Relaxed surfaces of TaNb4Fe4As4 (I4/m)

Miller indices refer to the conventional cell with roughly a = 10.4 Å, c = 3.6 Å. A slab's termination, or an adsorbate's site, needn't be the most stable one. Unless it was free, the lattice is the bulk crystal's, which may come from another functional.

A (100) slab (16 As, 16 Fe, 16 Nb and 4 Ta atoms), relaxed in r2SCAN:
52
Lattice="3.5946 0 0 0 10.3802 0 0 0 35.6785" pbc="T T F"
As 0 0.832 7.399
Nb 1.797 9.413 8.227
Nb 1.797 2.117 8.932
Fe 0 4.326 8.88
Fe 1.797 6.05 9.169
As 0 7.783 9.238
Ta 0 0.064 10.052
As 0 2.661 10.786
Fe 1.797 4.276 10.799
Fe 0 6.089 11.014
Nb 1.797 8.326 11.305
Nb 1.797 1.311 12.172
As 1.797 5.845 12.624
As 0 9.721 12.624
Nb 0 3.895 13.217
Nb 0 7.228 13.943
Fe 1.797 9.53 14.19
Fe 0 0.998 14.451
As 1.797 2.592 14.613
Ta 1.797 5.195 15.241
As 1.797 7.798 15.875
Fe 0 9.346 16.084
Fe 1.797 0.809 16.249
Nb 0 3.149 16.564
Nb 0 6.504 17.281
As 0 0.635 17.828
As 1.797 4.555 17.851
Nb 1.797 9.066 18.397
Nb 1.797 2.041 19.115
Fe 0 4.381 19.43
Fe 1.797 6.224 19.595
As 0 7.773 19.803
Ta 0 10.375 20.437
As 0 2.598 21.065
Fe 1.797 4.192 21.228
Fe 0 6.04 21.488
Nb 1.797 8.342 21.736
Nb 1.797 1.295 22.462
As 1.797 5.849 23.055
As 0 9.725 23.054
Nb 0 3.879 23.506
Nb 0 7.244 24.374
Fe 1.797 9.481 24.665
Fe 0 0.914 24.879
As 1.797 2.528 24.892
Ta 1.797 5.126 25.627
As 1.797 7.787 26.441
Fe 0 9.52 26.509
Nb 0 3.073 26.747
Fe 1.797 0.864 26.799
Nb 0 6.157 27.451
As 1.797 4.357 28.28

A (110) slab (16 As, 16 Fe, 16 Nb and 4 Ta atoms), relaxed in r2SCAN with the first 24 atoms held:
52
Lattice="3.5946 0 0 0 14.6799 0 0 0 29.5809" pbc="T T F"
Nb 1.797 4.97 11.904
Nb 0 12.31 11.904
Ta 1.797 0 12.421
Ta 0 7.34 12.421
Nb 0 2.369 12.939
Nb 1.797 9.709 12.939
As 0 5.047 13.811
As 1.797 12.387 13.811
As 1.797 1.39 14.715
As 0 8.73 14.715
Fe 1.797 3.81 14.79
Nb 1.797 6.822 14.791
Fe 0 11.15 14.79
Nb 0 14.162 14.791
Fe 0 2.368 15.952
Fe 1.797 9.708 15.952
Fe 0 4.971 16.231
Fe 1.797 12.311 16.231
Nb 1.797 0.518 17.392
Fe 1.797 3.53 17.393
Nb 0 7.858 17.392
Fe 0 10.87 17.393
As 1.797 5.95 17.468
As 0 13.29 17.468
Fe 0 3.346 7.614
Fe 1.797 10.686 7.614
Fe 1.797 1.986 8.602
Fe 0 9.326 8.602
Fe 1.797 4.623 8.821
Fe 0 11.963 8.821
Fe 0 3.49 9.993
As 0 5.956 10.001
Fe 1.797 10.83 9.993
As 1.797 13.296 10.001
Nb 0 0.548 10.208
Nb 1.797 7.888 10.208
As 1.797 2.344 11.055
As 0 9.684 11.055
As 0 2.305 18.398
As 1.797 9.645 18.398
Nb 0 4.959 19.247
Nb 1.797 12.299 19.247
Ta 0 0.003 19.754
Ta 1.797 7.343 19.753
Nb 1.797 2.481 20.28
Nb 0 9.821 20.28
As 1.797 4.95 21.281
As 0 12.29 21.281
Nb 0 6.914 21.756
Nb 1.797 14.254 21.755
As 0 1.539 22.043
As 1.797 8.879 22.043

A (210) slab (24 As, 24 Fe, 24 Nb and 6 Ta atoms), relaxed in r2SCAN:
78
Lattice="3.5946 0 0 0 23.2109 0 0 0 29.0633" pbc="T T F"
Fe 0 18.111 7.529
As 0 15.65 7.739
As 0 11.992 8.209
Fe 1.797 19.675 8.304
Nb 0 9.165 8.843
Nb 1.797 14.044 8.807
Fe 1.797 17.014 8.804
Nb 1.797 0.005 8.911
As 0 2.039 8.851
Ta 1.797 6.953 8.995
As 0 21.261 9.055
Nb 0 4.679 9.348
Fe 1.797 11.197 9.708
Fe 0 18.87 9.795
Fe 0 12.727 10.622
As 1.797 8.965 10.71
Nb 0 15.871 10.653
Nb 1.797 2.502 10.822
Ta 0 0.086 10.96
As 1.797 5.26 11.034
As 1.797 17.916 11.061
Nb 1.797 20.799 11.141
Nb 0 7.216 11.451
Fe 0 10.313 11.524
As 1.797 14.095 11.464
Fe 0 4.393 12.357
Fe 1.797 11.832 12.382
As 0 2.038 12.783
Nb 0 18.622 12.831
As 0 21.474 12.919
Ta 1.797 16.194 13.135
Fe 1.797 5.955 13.362
Nb 0 13.837 13.449
Nb 1.797 0.252 13.463
Nb 1.797 9.029 13.507
Fe 1.797 3.318 13.794
As 0 11.037 13.815
As 0 7.273 14.24
Fe 1.797 20.587 14.205
As 1.797 18.259 14.824
Fe 0 4.945 14.859
As 1.797 14.495 15.248
Fe 0 22.214 15.269
Nb 0 2.07 15.601
Nb 1.797 11.695 15.614
Nb 0 16.504 15.556
Fe 0 19.577 15.701
Ta 0 9.338 15.928
As 1.797 4.059 16.144
Nb 1.797 6.91 16.232
As 1.797 0.284 16.281
Fe 0 13.701 16.682
Fe 1.797 21.139 16.707
Fe 1.797 15.22 17.539
As 0 11.438 17.598
Nb 1.797 18.316 17.612
Nb 0 4.733 17.923
As 0 7.616 18.003
As 0 20.272 18.029
Ta 1.797 2.236 18.103
Nb 0 23.031 18.242
Nb 1.797 9.661 18.41
Fe 1.797 12.806 18.44
As 0 16.567 18.353
Fe 1.797 6.662 19.268
Fe 0 14.336 19.356
Nb 1.797 20.853 19.715
As 1.797 4.271 20.009
Ta 0 18.579 20.068
As 1.797 0.282 20.212
Nb 0 2.316 20.153
Nb 1.797 16.368 20.221
Fe 0 8.519 20.26
Nb 0 11.489 20.256
Fe 0 5.858 20.76
As 1.797 13.54 20.854
As 1.797 9.884 21.324
Fe 1.797 7.422 21.534

A (001) slab (24 As, 24 Fe, 24 Nb and 6 Ta atoms), relaxed in r2SCAN:
78
Lattice="10.3802 0 0 0 10.3802 0 0 0 23.8866" pbc="T T F"
As 5.952 2.658 7.207
As 2.658 4.428 7.207
As 7.723 5.952 7.207
As 4.428 7.723 7.207
Fe 4.327 0.87 7.546
Fe 9.51 4.327 7.546
Fe 0.87 6.053 7.546
Fe 6.053 9.51 7.546
Nb 8.264 1.277 7.668
Nb 1.277 2.115 7.669
Ta 5.19 5.19 7.706
Nb 9.103 8.265 7.669
Nb 2.116 9.103 7.668
Fe 6.064 1.085 9.189
Nb 3.908 3.166 9.236
Nb 7.214 3.908 9.236
Fe 1.085 4.316 9.188
Fe 9.295 6.065 9.188
Nb 3.166 6.473 9.236
Nb 6.472 7.214 9.236
Fe 4.316 9.295 9.189
Ta 0 0 9.261
As 2.607 0.676 9.262
As 9.704 2.607 9.262
As 0.676 7.773 9.262
As 7.773 9.705 9.262
Fe 4.187 0.816 11.002
As 5.835 2.575 11.045
Fe 9.565 4.187 11.002
As 2.575 4.545 11.044
Ta 5.19 5.19 11.037
As 7.805 5.835 11.044
Fe 0.815 6.193 11.002
As 4.545 7.805 11.045
Fe 6.193 9.565 11.002
Nb 8.327 1.305 11.066
Nb 1.305 2.053 11.066
Nb 9.076 8.328 11.066
Nb 2.053 9.075 11.066
Ta 0 0 12.849
As 2.615 0.645 12.842
As 9.735 2.615 12.842
Nb 3.885 3.137 12.821
Nb 7.243 3.886 12.821
Nb 3.137 6.495 12.821
Nb 6.495 7.243 12.821
As 0.645 7.765 12.842
As 7.766 9.736 12.842
Fe 6.006 1.003 12.884
Fe 1.003 4.375 12.884
Fe 9.378 6.005 12.884
Fe 4.374 9.377 12.884
As 5.866 2.583 14.624
As 2.583 4.514 14.625
Ta 5.19 5.19 14.625
As 7.797 5.866 14.625
As 4.515 7.797 14.624
Fe 4.105 0.874 14.698
Nb 8.356 1.282 14.651
Nb 1.283 2.024 14.651
Fe 9.506 4.105 14.698
Fe 0.875 6.275 14.698
Nb 9.098 8.357 14.651
Nb 2.024 9.098 14.651
Fe 6.276 9.506 14.698
Ta 0 0 16.18
Nb 3.913 3.074 16.218
Nb 7.306 3.913 16.218
Nb 3.075 6.467 16.218
Nb 6.467 7.306 16.218
Fe 6.06 0.863 16.34
Fe 0.863 4.32 16.341
Fe 9.518 6.06 16.341
Fe 4.32 9.517 16.34
As 2.533 0.762 16.679
As 9.618 2.532 16.679
As 0.762 7.848 16.679
As 7.848 9.619 16.679
